Relaxed crystal structures

Y8Sc18GaN27 (P3m1), relaxed in r2SCANh:
{"group": "P3m1", "cell": {"a": 9.774, "c": 8.012}, "sites": [["Y", "1a", 0, 0, 0], ["Y", "1b", "1/3", "2/3", 0.0007], ["Y", "6e", 0.3373, 0.0048, 0.998], ["Sc", "3d", 0.1114, 0.8886, 0.339], ["Sc", "3d", 0.2217, 0.7783, 0.6604], ["Sc", "3d", 0.4441, 0.5559, 0.3419], ["Sc", "3d", 0.5577, 0.4423, 0.665], ["Sc", "3d", 0.7783, 0.2217, 0.3431], ["Sc", "3d", 0.8891, 0.1109, 0.6597], ["Ga", "1c", "2/3", "1/3", 0.0488], ["N", "1a", 0, 0, 0.499], ["N", "1b", "1/3", "2/3", 0.4973], ["N", "1c", "2/3", "1/3", 0.5021], ["N", "3d", 0.1114, 0.8886, 0.8186], ["N", "3d", 0.2223, 0.7777, 0.1791], ["N", "3d", 0.4449, 0.5551, 0.8192], ["N", "3d", 0.5615, 0.4385, 0.1757], ["N", "3d", 0.779, 0.221, 0.817], ["N", "3d", 0.8885, 0.1115, 0.1792], ["N", "6e", 0.0002, 0.334, 0.4975]]}

Y8Sc18GaN27 (P3m1), relaxed in HSE06:
{"group": "P3m1", "cell": {"a": 9.763, "c": 7.996}, "sites": [["Y", "1a", 0, 0, 0], ["Y", "1b", "1/3", "2/3", 0.0009], ["Y", "6e", 0.3372, 0.0046, 0.9986], ["Sc", "3d", 0.1114, 0.8886, 0.3391], ["Sc", "3d", 0.2218, 0.7782, 0.6608], ["Sc", "3d", 0.4441, 0.5559, 0.3419], ["Sc", "3d", 0.5576, 0.4424, 0.6649], ["Sc", "3d", 0.7779, 0.2221, 0.3418], ["Sc", "3d", 0.889, 0.111, 0.6597], ["Ga", "1c", "2/3", "1/3", 0.0388], ["N", "1a", 0, 0, 0.4998], ["N", "1b", "1/3", "2/3", 0.4977], ["N", "1c", "2/3", "1/3", 0.5018], ["N", "3d", 0.1114, 0.8886, 0.819], ["N", "3d", 0.2222, 0.7778, 0.1796], ["N", "3d", 0.4448, 0.5552, 0.8198], ["N", "3d", 0.5613, 0.4387, 0.1752], ["N", "3d", 0.7779, 0.2221, 0.8191], ["N", "3d", 0.8885, 0.1115, 0.1793], ["N", "6e", 0.3339, 0, 0.4981]]}

Y8ZnSc18N27 (P3m1), relaxed in r2SCANh:
{"group": "P3m1", "cell": {"a": 9.778, "c": 8.014}, "sites": [["Y", "1a", 0, 0, 0], ["Y", "1b", "1/3", "2/3", 0.002], ["Y", "6e", 0.3384, 0.0054, 0.0001], ["Zn", "1c", "2/3", "1/3", 0.0372], ["Sc", "3d", 0.1115, 0.8885, 0.3405], ["Sc", "3d", 0.2218, 0.7782, 0.6609], ["Sc", "3d", 0.4451, 0.5549, 0.3419], ["Sc", "3d", 0.5577, 0.4423, 0.6656], ["Sc", "3d", 0.777, 0.223, 0.3406], ["Sc", "3d", 0.8885, 0.1115, 0.6606], ["N", "1a", 0, 0, 0.4987], ["N", "1b", "1/3", "2/3", 0.5014], ["N", "1c", "2/3", "1/3", 0.5023], ["N", "3d", 0.1113, 0.8887, 0.8207], ["N", "3d", 0.2221, 0.7779, 0.1803], ["N", "3d", 0.445, 0.555, 0.821], ["N", "3d", 0.5566, 0.4434, 0.1843], ["N", "3d", 0.78, 0.22, 0.8148], ["N", "3d", 0.8883, 0.1117, 0.1806], ["N", "6e", 0.001, 0.3336, 0.5]]}

Y8Sc18AlN27 (P3m1), relaxed in r2SCANh:
{"group": "P3m1", "cell": {"a": 9.769, "c": 7.997}, "sites": [["Y", "1a", 0, 0, 0], ["Y", "1b", "1/3", "2/3", 0.0008], ["Y", "6e", 0.3374, 0.0047, 0.9986], ["Sc", "3d", 0.1114, 0.8886, 0.3391], ["Sc", "3d", 0.2217, 0.7783, 0.6608], ["Sc", "3d", 0.444, 0.556, 0.3425], ["Sc", "3d", 0.5579, 0.4421, 0.6654], ["Sc", "3d", 0.7776, 0.2224, 0.3413], ["Sc", "3d", 0.8889, 0.1111, 0.6596], ["Al", "1c", "2/3", "1/3", 0.0437], ["N", "1a", 0, 0, 0.5], ["N", "1b", "1/3", "2/3", 0.4968], ["N", "1c", "2/3", "1/3", 0.5021], ["N", "3d", 0.1114, 0.8886, 0.818], ["N", "3d", 0.2223, 0.7777, 0.1798], ["N", "3d", 0.4446, 0.5554, 0.8192], ["N", "3d", 0.5644, 0.4356, 0.1702], ["N", "3d", 0.777, 0.223, 0.8209], ["N", "3d", 0.8887, 0.1113, 0.1794], ["N", "6e", 0.3344, 0.0003, 0.4975]]}

Y8Sc18VN27 (C2/m), relaxed in r2SCANh:
{"group": "C2/m", "cell": {"a": 16.923, "b": 9.77, "c": 7.982, "beta": 90.19}, "sites": [["Y", "4g", 0, 0.3301, 0], ["Y", "4i", 0.3331, 0, 0.9994], ["Y", "8j", 0.1644, 0.1644, 0.9989], ["Sc", "4i", 0.1093, 0, 0.3363], ["Sc", "4i", 0.2213, 0, 0.6593], ["Sc", "4i", 0.4448, 0, 0.3393], ["Sc", "8j", 0.0552, 0.1639, 0.6629], ["Sc", "8j", 0.1117, 0.3343, 0.3427], ["Sc", "8j", 0.2229, 0.333, 0.661], ["V", "2a", 0, 0, 0], ["N", "2c", 0, 0, 0.5], ["N", "4h", 0, 0.3324, 0.5], ["N", "4i", 0.1097, 0, 0.8201], ["N", "4i", 0.222, 0, 0.1802], ["N", "4i", 0.3338, 0, 0.5019], ["N", "4i", 0.4444, 0, 0.8189], ["N", "8j", 0.0514, 0.1559, 0.1695], ["N", "8j", 0.111, 0.3332, 0.8201], ["N", "8j", 0.1661, 0.1667, 0.4978], ["N", "8j", 0.222, 0.3328, 0.1815]]}

Y8MnSc18N27 (C2/m), relaxed in r2SCANh:
{"group": "C2/m", "cell": {"a": 16.96, "b": 9.761, "c": 7.993, "beta": 90.45}, "sites": [["Y", "4g", 0, 0.3284, 0], ["Y", "4i", 0.3336, 0, 0.9992], ["Y", "8j", 0.1649, 0.1641, 0.9971], ["Mn", "2a", 0, 0, 0], ["Sc", "4i", 0.1086, 0, 0.3337], ["Sc", "4i", 0.2212, 0, 0.6581], ["Sc", "4i", 0.445, 0, 0.3386], ["Sc", "8j", 0.0564, 0.1637, 0.6611], ["Sc", "8j", 0.112, 0.335, 0.343], ["Sc", "8j", 0.2234, 0.3332, 0.6612], ["N", "2c", 0, 0, 0.5], ["N", "4h", 0, 0.3316, 0.5], ["N", "4i", 0.115, 0, 0.8117], ["N", "4i", 0.2222, 0, 0.1797], ["N", "4i", 0.3345, 0, 0.5014], ["N", "4i", 0.4443, 0, 0.8186], ["N", "8j", 0.0512, 0.154, 0.1684], ["N", "8j", 0.1108, 0.3329, 0.8201], ["N", "8j", 0.1664, 0.1677, 0.4967], ["N", "8j", 0.2213, 0.3319, 0.1809]]}

Y8MgSc18N27 (P-3m1), relaxed in r2SCANh:
{"group": "P-3m1", "cell": {"a": 9.782, "c": 8.005}, "sites": [["Y", "2d", "1/3", "2/3", 0.001], ["Y", "6g", 0.3293, 0, 0], ["Mg", "1a", 0, 0, 0], ["Sc", "6i", 0.1095, 0.8905, 0.6631], ["Sc", "6i", 0.2214, 0.7786, 0.3405], ["Sc", "6i", 0.4447, 0.5553, 0.6599], ["N", "1b", 0, 0, 0.5], ["N", "2d", "1/3", "2/3", 0.5008], ["N", "6h", 0.3338, 0, 0.5], ["N", "6i", 0.1105, 0.8895, 0.1813], ["N", "6i", 0.2219, 0.7781, 0.82], ["N", "6i", 0.4446, 0.5554, 0.1802]]}

Y8Sc18SnN27 (P-3m1), relaxed in r2SCANh:
{"group": "P-3m1", "cell": {"a": 9.787, "c": 8.002}, "sites": [["Y", "2d", "1/3", "2/3", 0.0006], ["Y", "6g", 0.3319, 0, 0], ["Sc", "6i", 0.111, 0.889, 0.3405], ["Sc", "6i", 0.2232, 0.7768, 0.6587], ["Sc", "6i", 0.4447, 0.5553, 0.3393], ["Sn", "1a", 0, 0, 0], ["N", "1b", 0, 0, 0.5], ["N", "2d", "1/3", "2/3", 0.5027], ["N", "6h", 0.3321, 0, 0.5], ["N", "6i", 0.1069, 0.8931, 0.8255], ["N", "6i", 0.222, 0.778, 0.1806], ["N", "6i", 0.4445, 0.5555, 0.8189]]}

Y8BiSc18N27 (P-3m1), relaxed in r2SCANh:
{"group": "P-3m1", "cell": {"a": 9.828, "c": 8.05}, "sites": [["Y", "2d", "1/3", "2/3", 0.0003], ["Y", "6g", 0.3331, 0, 0], ["Bi", "1a", 0, 0, 0], ["Sc", "6i", 0.1115, 0.8885, 0.6585], ["Sc", "6i", 0.2226, 0.7774, 0.341], ["Sc", "6i", 0.4448, 0.5552, 0.6595], ["N", "1b", 0, 0, 0.5], ["N", "2d", "1/3", "2/3", 0.5018], ["N", "6h", 0.3351, 0, 0.5], ["N", "6i", 0.1143, 0.8857, 0.1891], ["N", "6i", 0.2214, 0.7786, 0.8206], ["N", "6i", 0.4445, 0.5555, 0.1784]]}
